Relaxed structures from a DFT study of gaseous Se(CF3)Cl; name: chloro(trifluoromethyl)selenium

They can include metastable forms and fragments. An ion may have rearranged or come apart. Learned potentials proposed many of the starting structures.

The neutral form of Se(CF3)Cl (1 C, 1 Cl, 3 F and 1 Se atoms, singlet), relaxed in ωB97X-D3(BJ):
6
pbc="F F F"
Se -0.425 -0.612 -1.345
F -0.986 -0.906 1.238
C -0.164 -0.114 0.532
F 1.084 -0.313 0.952
F -0.481 1.155 0.78
Cl 0.972 0.791 -2.157

The cation of Se(CF3)Cl (1 C, 1 Cl, 3 F and 1 Se atoms, charge +1, doublet), relaxed in ωB97X-D3(BJ):
6
pbc="F F F"
Se -0.255 -0.382 -1.482
F -1.133 -1.024 0.996
C -0.23 -0.177 0.567
F 0.969 -0.481 0.987
F -0.544 1.06 0.85
Cl 1.193 1.004 -1.918

The anion of Se(CF3)Cl (1 C, 1 Cl, 3 F and 1 Se atoms, charge -1, doublet), relaxed in ωB97X-D3(BJ):
6
pbc="F F F"
Se -0.502 -0.716 -1.341
F -1.033 -0.943 1.321
C -0.235 -0.197 0.497
F 1.022 -0.378 0.953
F -0.545 1.09 0.764
Cl 1.292 1.145 -2.195
